Relaxed point defects in CuAl2 (I4/mcm)

Each is one defect in a periodic cell, named by the atoms that it adds and removes. Nearby atoms may have rearranged, and its site needn't be the most stable one. Unless it was free, the lattice is the bulk crystal's, which may come from another functional.

One interstitial H atom (Al8Cu4H), relaxed in r2SCAN with the lattice free:
13
Lattice="-0.0001 -0.0001 4.9309 0.0182 -6.0176 -0.0001 6.0176 -0.0182 0.0001" pbc="T T T"
Al 2.06 -5.035 0.088
Al 5.078 -3.986 0.088
Al 0.992 -2.035 0.088
Al 4.01 -0.986 0.088
Cu 0.035 -6.01 1.319
Cu 3.035 -3.01 1.319
H 3.044 -6.019 2.553
Al 4.21 -4.853 2.553
Al 0.981 -3.956 2.553
Al 5.089 -2.064 2.553
Al 1.86 -1.168 2.553
Cu 0.035 -6.01 3.787
Cu 3.035 -3.01 3.787
